Relaxed structures: I-42d AgAlTe2(101) on R-3m Sb2Te3(0001)

3 cells of AgAlTe2(101) on 8 of Sb2Te3(0001), with [11-1] along [10-10]; the film is strained by +0.7% and −2.4% in the plane and +1.1% along its normal. The learned potential PET-MAD placed the film on the substrate, for up to three pairs of terminations. DFT then relaxed up to 6 Å on each side of the interface, with the rest of the substrate held and the rest of the film rigid, and the same atoms of each slab alone.

The interface (24 Ag, 24 Al, 48 Sb and 120 Te atoms), relaxed in r2SCAN+rVV10:
216
Lattice="0 7.4168 0 -17.1283 0 0 0 0 67.2" pbc="T T F"
Te -17.124 0 7.516
Te -12.841 0 7.516
Te -8.559 0 7.516
Te -4.277 0 7.516
Te -14.982 3.709 7.516
Te -10.7 3.709 7.516
Te -6.418 3.709 7.516
Te -2.136 3.709 7.516
Sb -14.983 1.239 9.207
Sb -10.701 1.239 9.207
Sb -6.419 1.239 9.207
Sb -2.137 1.239 9.207
Sb -17.124 4.948 9.207
Sb -12.842 4.948 9.207
Sb -8.56 4.948 9.207
Sb -4.278 4.948 9.207
Te -17.126 2.474 11.18
Te -12.844 2.474 11.18
Te -8.562 2.474 11.18
Te -4.28 2.474 11.18
Te -14.985 6.183 11.18
Te -10.703 6.183 11.18
Te -6.421 6.183 11.18
Te -2.139 6.183 11.18
Sb -12.846 0 13.147
Sb -8.564 0 13.147
Sb -4.282 0 13.147
Sb 0 0 13.147
Sb -14.987 3.708 13.147
Sb -10.705 3.708 13.147
Sb -6.423 3.708 13.147
Sb -2.141 3.708 13.147
Te -14.987 1.236 14.848
Te -10.705 1.236 14.848
Te -6.423 1.236 14.848
Te -2.141 1.236 14.848
Te -12.846 4.944 14.848
Te -8.564 4.944 14.848
Te -4.282 4.944 14.848
Te 0 4.944 14.848
Te -12.846 2.472 17.877
Te -8.564 2.472 17.877
Te -4.282 2.472 17.877
Te 0 2.472 17.877
Te -14.987 6.181 17.877
Te -10.705 6.181 17.877
Te -6.423 6.181 17.877
Te -2.141 6.181 17.877
Sb -12.846 0 19.578
Sb -8.564 0 19.578
Sb -4.282 0 19.578
Sb 0 0 19.578
Sb -14.987 3.708 19.578
Sb -10.705 3.708 19.578
Sb -6.423 3.708 19.578
Sb -2.141 3.708 19.578
Te -14.987 1.236 21.552
Te -10.705 1.236 21.552
Te -6.423 1.236 21.552
Te -2.141 1.236 21.552
Te -12.846 4.944 21.552
Te -8.564 4.944 21.552
Te -4.282 4.944 21.552
Te 0 4.944 21.552
Sb -12.846 2.472 23.526
Sb -8.564 2.472 23.526
Sb -4.282 2.472 23.526
Sb 0 2.472 23.526
Sb -14.987 6.181 23.526
Sb -10.705 6.181 23.526
Sb -6.423 6.181 23.526
Sb -2.141 6.181 23.526
Te -12.846 0 25.227
Te -8.564 0 25.227
Te -4.282 0 25.227
Te 0 0 25.227
Te -14.987 3.708 25.227
Te -10.705 3.708 25.227
Te -6.423 3.708 25.227
Te -2.141 3.708 25.227
Te -14.987 1.236 28.256
Te -10.705 1.236 28.256
Te -6.423 1.236 28.256
Te -2.141 1.236 28.256
Te -12.846 4.944 28.256
Te -8.564 4.944 28.256
Te -4.282 4.944 28.256
Te 0 4.944 28.256
Sb -12.846 2.472 29.957
Sb -8.564 2.472 29.957
Sb -4.282 2.472 29.957
Sb 0 2.472 29.957
Sb -14.987 6.181 29.957
Sb -10.705 6.181 29.957
Sb -6.423 6.181 29.957
Sb -2.141 6.181 29.957
Te -4.311 0.009 31.946
Te -6.412 3.673 31.893
Te -17.093 7.389 31.911
Te -12.856 7.416 31.899
Te -15.014 3.719 31.952
Te -10.714 3.7 31.95
Te -2.119 3.732 31.96
Te -8.558 7.409 31.969
Sb -14.981 1.245 33.924
Sb -10.739 1.216 33.925
Sb -2.129 1.237 33.851
Sb -12.815 4.929 33.907
Sb -8.558 4.925 33.893
Sb -4.305 4.943 33.909
Sb -6.388 1.19 33.95
Sb -0.021 4.928 33.954
Te -8.658 2.434 35.628
Te -4.158 2.448 35.558
Te -0.007 2.416 35.606
Te -12.865 2.516 35.624
Te -10.638 6.094 35.567
Te -2.25 6.2 35.607
Te -14.945 6.23 35.672
Te -6.429 6.154 35.655
Ag -14.547 0.075 38.282
Te -11.846 0.23 38.455
Te -6.066 2.66 38.465
Ag -8.713 2.972 38.513
Te -0.168 4.942 38.475
Ag -2.746 5.556 38.671
Ag -7.117 0.506 39.691
Ag -1.395 2.909 39.742
Ag -12.84 5.462 39.687
Te -16.33 1.113 40.111
Te -4.916 6.139 40.132
Te -10.688 3.676 40.174
Al -11.274 1.167 40.766
Al -5.52 3.637 40.761
Al -16.907 6.046 40.763
Te -3.326 2.365 41.526
Te -14.706 4.801 41.535
Te -9.041 7.332 41.491
Al -15.135 2.291 42.147
Al -9.416 4.827 42.167
Al -3.697 7.272 42.172
Te -12.89 1.141 42.808
Te -7.174 3.636 42.782
Te -1.45 6.088 42.779
Ag -7.642 1.018 43.617
Ag -1.933 3.491 43.617
Ag -13.352 5.963 43.617
Te -16.657 2.296 44.306
Te -10.947 4.768 44.306
Te -5.238 7.24 44.306
Ag -11.65 2.192 45.046
Ag -5.941 4.664 45.046
Ag -0.231 7.136 45.046
Te -9.311 0.923 45.83
Te -3.602 3.396 45.83
Te -15.02 5.868 45.83
Al -4.206 0.934 46.44
Al -15.625 3.407 46.44
Al -9.915 5.879 46.44
Te -13.455 2.119 47.148
Te -7.746 4.591 47.148
Te -2.036 7.064 47.148
Al -8.163 2.117 47.859
Al -2.454 4.589 47.859
Al -13.873 7.061 47.859
Te -5.9 0.925 48.44
Te -0.191 3.398 48.44
Te -11.61 5.87 48.44
Ag -0.692 0.805 49.285
Ag -12.111 3.277 49.285
Ag -6.402 5.75 49.285
Te -9.707 2.082 49.974
Te -3.997 4.555 49.974
Te -15.416 7.027 49.974
Ag -4.7 1.978 50.714
Ag -16.119 4.45 50.714
Ag -10.41 6.923 50.714
Te -2.361 0.71 51.498
Te -13.78 3.182 51.498
Te -8.071 5.654 51.498
Al -14.384 0.721 52.108
Al -8.675 3.193 52.108
Al -2.965 5.666 52.108
Te -6.505 1.906 52.816
Te -0.796 4.378 52.816
Te -12.215 6.85 52.816
Al -1.213 1.903 53.527
Al -12.632 4.376 53.527
Al -6.923 6.848 53.527
Te -16.079 0.712 54.108
Te -10.369 3.184 54.108
Te -4.66 5.657 54.108
Ag -10.819 0.579 54.953
Ag -5.109 3.051 54.953
Ag -16.528 5.523 54.953
Te -2.736 1.815 55.652
Te -14.155 4.287 55.652
Te -8.445 6.759 55.652
Ag -15.078 1.76 56.485
Ag -9.369 4.232 56.485
Ag -3.659 6.704 56.485
Te -12.651 0.481 57.037
Te -6.941 2.953 57.037
Te -1.232 5.425 57.037
Al -7.393 0.443 57.806
Al -1.684 2.915 57.806
Al -13.103 5.388 57.806
Al -10.922 1.767 58.428
Al -5.213 4.239 58.428
Al -16.631 6.711 58.428
Te -16.623 1.827 58.787
Te -10.913 4.299 58.787
Te -5.204 6.772 58.787
Te -9.159 0.46 59.697
Te -3.45 2.932 59.697
Te -14.868 5.404 59.697

The strained slab of I-42d AgAlTe2(101) alone (24 Ag, 24 Al and 48 Te atoms), relaxed in r2SCAN+rVV10:
96
Lattice="0 7.4168 0 -17.1283 0 0 0 0 34.56" pbc="T T F"
Te -11.673 0.156 6.576
Te -5.963 2.628 6.576
Te -0.254 5.1 6.576
Ag -14.109 0.712 7.349
Ag -8.399 3.184 7.35
Ag -2.69 5.657 7.35
Ag -7.082 0.625 8.028
Ag -1.372 3.098 8.028
Ag -12.791 5.57 8.029
Te -16.42 1.187 8.514
Te -10.71 3.659 8.514
Te -5.001 6.131 8.514
Al -11.211 1.087 8.942
Al -5.501 3.559 8.942
Al -16.92 6.032 8.941
Te -3.297 2.347 9.788
Te -14.715 4.819 9.788
Te -9.006 7.291 9.788
Al -15.097 2.31 10.483
Al -9.387 4.782 10.483
Al -3.678 7.254 10.483
Te -12.831 1.124 11.038
Te -7.122 3.596 11.038
Te -1.413 6.069 11.038
Ag -7.641 1.013 11.906
Ag -1.932 3.486 11.906
Ag -13.351 5.958 11.906
Te -16.655 2.29 12.595
Te -10.946 4.763 12.595
Te -5.236 7.235 12.595
Ag -11.649 2.186 13.335
Ag -5.94 4.658 13.335
Ag -0.23 7.131 13.335
Te -9.31 0.918 14.119
Te -3.601 3.39 14.119
Te -15.019 5.862 14.119
Al -4.205 0.929 14.729
Al -15.624 3.401 14.729
Al -9.914 5.874 14.729
Te -13.454 2.114 15.437
Te -7.745 4.586 15.437
Te -2.035 7.058 15.437
Al -8.162 2.111 16.148
Al -2.453 4.584 16.148
Al -13.872 7.056 16.148
Te -5.899 0.92 16.729
Te -0.19 3.392 16.729
Te -11.609 5.864 16.729
Ag -0.691 0.8 17.575
Ag -12.11 3.272 17.575
Ag -6.401 5.744 17.575
Te -9.705 2.077 18.264
Te -3.996 4.549 18.264
Te -15.415 7.021 18.264
Ag -4.699 1.973 19.003
Ag -16.118 4.445 19.003
Ag -10.409 6.917 19.003
Te -2.36 0.705 19.788
Te -13.779 3.177 19.788
Te -8.07 5.649 19.788
Al -14.383 0.716 20.398
Al -8.674 3.188 20.398
Al -2.964 5.66 20.398
Te -6.504 1.901 21.105
Te -0.795 4.373 21.105
Te -12.214 6.845 21.105
Al -1.212 1.898 21.816
Al -12.631 4.37 21.816
Al -6.922 6.843 21.816
Te -16.078 0.707 22.397
Te -10.368 3.179 22.397
Te -4.659 5.651 22.397
Ag -10.817 0.573 23.243
Ag -5.108 3.046 23.243
Ag -16.527 5.518 23.243
Te -2.735 1.809 23.942
Te -14.153 4.282 23.942
Te -8.444 6.754 23.942
Ag -15.077 1.754 24.774
Ag -9.368 4.226 24.774
Ag -3.658 6.699 24.774
Te -12.65 0.475 25.327
Te -6.94 2.947 25.327
Te -1.231 5.42 25.327
Al -7.392 0.438 26.096
Al -1.683 2.91 26.096
Al -13.102 5.382 26.096
Al -10.921 1.761 26.717
Al -5.211 4.234 26.717
Al -16.63 6.706 26.717
Te -16.622 1.822 27.076
Te -10.912 4.294 27.076
Te -5.203 6.766 27.076
Te -9.158 0.454 27.987
Te -3.449 2.926 27.987
Te -14.867 5.399 27.987

The interface (24 Ag, 24 Al, 48 Sb and 120 Te atoms), relaxed in r2SCAN+rVV10:
216
Lattice="0 7.4168 0 -17.1283 0 0 0 0 67.2" pbc="T T F"
Te -17.124 0 7.603
Te -12.841 0 7.603
Te -8.559 0 7.603
Te -4.277 0 7.603
Te -14.982 3.709 7.603
Te -10.7 3.709 7.603
Te -6.418 3.709 7.603
Te -2.136 3.709 7.603
Sb -14.983 1.239 9.294
Sb -10.701 1.239 9.294
Sb -6.419 1.239 9.294
Sb -2.137 1.239 9.294
Sb -17.124 4.948 9.294
Sb -12.842 4.948 9.294
Sb -8.56 4.948 9.294
Sb -4.278 4.948 9.294
Te -17.126 2.474 11.266
Te -12.844 2.474 11.266
Te -8.562 2.474 11.266
Te -4.28 2.474 11.266
Te -14.985 6.183 11.266
Te -10.703 6.183 11.266
Te -6.421 6.183 11.266
Te -2.139 6.183 11.266
Sb -12.846 0 13.234
Sb -8.564 0 13.234
Sb -4.282 0 13.234
Sb 0 0 13.234
Sb -14.987 3.708 13.234
Sb -10.705 3.708 13.234
Sb -6.423 3.708 13.234
Sb -2.141 3.708 13.234
Te -14.987 1.236 14.935
Te -10.705 1.236 14.935
Te -6.423 1.236 14.935
Te -2.141 1.236 14.935
Te -12.846 4.944 14.935
Te -8.564 4.944 14.935
Te -4.282 4.944 14.935
Te 0 4.944 14.935
Te -12.846 2.472 17.964
Te -8.564 2.472 17.964
Te -4.282 2.472 17.964
Te 0 2.472 17.964
Te -14.987 6.181 17.964
Te -10.705 6.181 17.964
Te -6.423 6.181 17.964
Te -2.141 6.181 17.964
Sb -12.846 0 19.665
Sb -8.564 0 19.665
Sb -4.282 0 19.665
Sb 0 0 19.665
Sb -14.987 3.708 19.665
Sb -10.705 3.708 19.665
Sb -6.423 3.708 19.665
Sb -2.141 3.708 19.665
Te -14.987 1.236 21.639
Te -10.705 1.236 21.639
Te -6.423 1.236 21.639
Te -2.141 1.236 21.639
Te -12.846 4.944 21.639
Te -8.564 4.944 21.639
Te -4.282 4.944 21.639
Te 0 4.944 21.639
Sb -12.846 2.472 23.613
Sb -8.564 2.472 23.613
Sb -4.282 2.472 23.613
Sb 0 2.472 23.613
Sb -14.987 6.181 23.613
Sb -10.705 6.181 23.613
Sb -6.423 6.181 23.613
Sb -2.141 6.181 23.613
Te -12.846 0 25.314
Te -8.564 0 25.314
Te -4.282 0 25.314
Te 0 0 25.314
Te -14.987 3.708 25.314
Te -10.705 3.708 25.314
Te -6.423 3.708 25.314
Te -2.141 3.708 25.314
Te -14.987 1.236 28.343
Te -10.705 1.236 28.343
Te -6.423 1.236 28.343
Te -2.141 1.236 28.343
Te -12.846 4.944 28.343
Te -8.564 4.944 28.343
Te -4.282 4.944 28.343
Te 0 4.944 28.343
Sb -12.846 2.472 30.044
Sb -8.564 2.472 30.044
Sb -4.282 2.472 30.044
Sb 0 2.472 30.044
Sb -14.987 6.181 30.044
Sb -10.705 6.181 30.044
Sb -6.423 6.181 30.044
Sb -2.141 6.181 30.044
Te -14.986 3.703 32.038
Te -10.708 3.703 32.002
Te -6.379 3.667 32.007
Te -2.18 3.743 32.036
Te -12.835 7.363 31.959
Te -4.291 7.406 31.986
Te -17.063 0.007 32.056
Te -8.606 0.05 32.086
Sb -10.648 1.209 33.941
Sb -15.056 1.204 33.963
Sb -2.165 1.215 33.967
Sb -17.112 4.909 34
Sb -8.603 4.915 33.959
Sb -4.216 4.903 34.02
Sb -6.415 1.258 34.061
Sb -12.867 4.927 34.195
Te -17.114 2.368 35.622
Te -8.617 2.466 35.624
Te -4.204 2.473 35.711
Te -15.068 6.17 35.705
Te -10.591 6.168 35.691
Te -2.14 6.214 35.686
Te -6.549 6.135 35.804
Te -12.95 2.675 36.075
Te -6.499 1.642 38.334
Te -12.599 6.538 38.352
Te -1.023 4.061 38.476
Al -12.638 3.939 38.67
Al -6.765 6.583 38.858
Te -16.179 0.241 39.213
Te -10.418 2.639 39.176
Te -4.638 5.117 39.162
Al -1.033 1.811 39.646
Al -10.984 0.238 40.067
Al -16.595 5.241 40.171
Al -5.256 2.816 40.252
Te -14.405 3.848 40.639
Te -8.74 6.315 40.557
Te -3.177 1.306 40.903
Ag -14.938 1.261 41.512
Ag -9.313 3.735 41.465
Ag -3.553 6.007 41.529
Te -12.481 0.17 42.24
Te -6.867 2.664 42.294
Te -1.044 5.128 42.266
Ag -1.778 2.534 42.944
Ag -13.233 4.98 42.912
Ag -7.558 7.407 42.868
Te -16.568 1.286 43.764
Te -10.858 3.759 43.764
Te -5.149 6.231 43.764
Al -11.462 1.298 44.374
Al -5.753 3.77 44.374
Al -0.043 6.242 44.374
Te -9.293 0.01 45.081
Te -3.583 2.482 45.081
Te -15.002 4.955 45.081
Al -4.001 0.008 45.792
Al -15.42 2.48 45.792
Al -9.71 4.952 45.792
Te -13.157 1.288 46.373
Te -7.447 3.761 46.373
Te -1.738 6.233 46.373
Ag -7.949 1.168 47.219
Ag -2.24 3.64 47.219
Ag -13.658 6.113 47.219
Te -16.963 2.445 47.908
Te -11.254 4.918 47.908
Te -5.544 7.39 47.908
Ag -11.957 2.341 48.648
Ag -6.248 4.814 48.648
Ag -0.538 7.286 48.648
Te -9.618 1.073 49.432
Te -3.908 3.545 49.432
Te -15.327 6.018 49.432
Al -4.513 1.084 50.042
Al -15.931 3.556 50.042
Al -10.222 6.029 50.042
Te -13.762 2.269 50.749
Te -8.052 4.741 50.749
Te -2.343 7.213 50.749
Al -8.47 2.267 51.46
Al -2.761 4.739 51.46
Al -14.179 7.211 51.46
Te -6.207 1.075 52.041
Te -0.498 3.547 52.041
Te -11.916 6.019 52.041
Ag -0.999 0.955 52.887
Ag -12.418 3.427 52.887
Ag -6.709 5.899 52.887
Te -10.013 2.232 53.576
Te -4.304 4.704 53.576
Te -15.723 7.177 53.576
Ag -5.007 2.128 54.316
Ag -16.426 4.6 54.316
Ag -10.717 7.072 54.316
Te -2.674 0.866 55.124
Te -14.092 3.338 55.124
Te -8.383 5.811 55.124
Al -14.692 0.876 55.706
Al -8.982 3.348 55.706
Al -3.273 5.82 55.706
Te -6.8 2.025 56.408
Te -1.091 4.498 56.408
Te -12.51 6.97 56.408
Al -1.605 2.04 57.233
Al -13.024 4.512 57.233
Al -7.314 6.984 57.233
Te -16.479 0.658 57.626
Te -10.77 3.131 57.626
Te -5.06 5.603 57.626
Ag -10.571 0.336 58.174
Ag -4.861 2.808 58.174
Ag -16.28 5.28 58.174
Ag -3.795 0.155 58.814
Ag -15.214 2.627 58.814
Ag -9.505 5.099 58.814
Te -2.597 2.338 59.605
Te -14.015 4.81 59.605
Te -8.306 7.283 59.605

The strained slab of I-42d AgAlTe2(101) alone (24 Ag, 24 Al and 48 Te atoms), relaxed in r2SCAN+rVV10:
96
Lattice="0 7.4168 0 -17.1283 0 0 0 0 34.56" pbc="T T F"
Te -6.484 1.506 6.557
Te -0.774 3.98 6.558
Te -12.193 6.451 6.558
Te -16.104 0.192 7.531
Te -10.394 2.664 7.531
Te -4.685 5.136 7.531
Al -0.963 1.793 7.812
Al -12.382 4.264 7.811
Al -6.672 6.736 7.811
Al -10.979 0.283 8.467
Al -5.269 2.755 8.467
Al -16.687 5.228 8.467
Te -3.071 1.419 9.219
Te -14.49 3.891 9.219
Te -8.781 6.363 9.218
Ag -14.995 1.213 9.871
Ag -9.286 3.684 9.871
Ag -3.576 6.157 9.871
Te -12.502 0.22 10.622
Te -6.793 2.692 10.623
Te -1.083 5.164 10.623
Ag -7.465 0.11 11.377
Ag -1.756 2.582 11.377
Ag -13.174 5.055 11.378
Te -16.568 1.268 12.161
Te -10.859 3.74 12.161
Te -5.149 6.213 12.161
Al -11.463 1.279 12.771
Al -5.753 3.751 12.771
Al -0.044 6.224 12.771
Te -3.584 2.464 13.479
Te -15.003 4.936 13.479
Te -9.293 7.409 13.479
Al -15.42 2.462 14.19
Al -9.711 4.934 14.19
Al -4.002 7.406 14.19
Te -13.157 1.27 14.771
Te -7.448 3.742 14.771
Te -1.738 6.215 14.771
Ag -7.949 1.15 15.616
Ag -2.24 3.622 15.616
Ag -13.659 6.095 15.616
Te -16.964 2.427 16.306
Te -11.254 4.899 16.306
Te -5.545 7.372 16.306
Ag -11.958 2.323 17.045
Ag -6.248 4.795 17.045
Ag -0.539 7.267 17.045
Te -9.618 1.055 17.83
Te -3.909 3.527 17.83
Te -15.328 5.999 17.83
Al -4.513 1.066 18.439
Al -15.932 3.538 18.439
Al -10.223 6.01 18.439
Te -13.762 2.251 19.147
Te -8.053 4.723 19.147
Te -2.344 7.195 19.147
Al -8.47 2.248 19.858
Al -2.761 4.721 19.858
Al -14.18 7.193 19.858
Te -6.207 1.057 20.439
Te -0.498 3.529 20.439
Te -11.917 6.001 20.439
Ag -1 0.937 21.285
Ag -12.418 3.409 21.285
Ag -6.709 5.881 21.285
Te -10.014 2.214 21.974
Te -4.304 4.686 21.974
Te -15.723 7.158 21.974
Ag -5.008 2.11 22.713
Ag -16.427 4.582 22.713
Ag -10.717 7.054 22.713
Te -2.674 0.848 23.522
Te -14.093 3.32 23.522
Te -8.383 5.792 23.522
Al -14.692 0.857 24.104
Al -8.983 3.33 24.104
Al -3.273 5.802 24.104
Te -6.801 2.007 24.806
Te -1.092 4.479 24.806
Te -12.511 6.952 24.806
Al -1.605 2.022 25.631
Al -13.024 4.494 25.631
Al -7.315 6.966 25.631
Te -16.48 0.64 26.024
Te -10.77 3.112 26.024
Te -5.061 5.585 26.024
Ag -10.571 0.318 26.572
Ag -4.862 2.79 26.572
Ag -16.281 5.262 26.572
Ag -3.796 0.137 27.212
Ag -15.214 2.609 27.212
Ag -9.505 5.081 27.212
Te -2.597 2.32 28.003
Te -14.016 4.792 28.003
Te -8.306 7.264 28.003
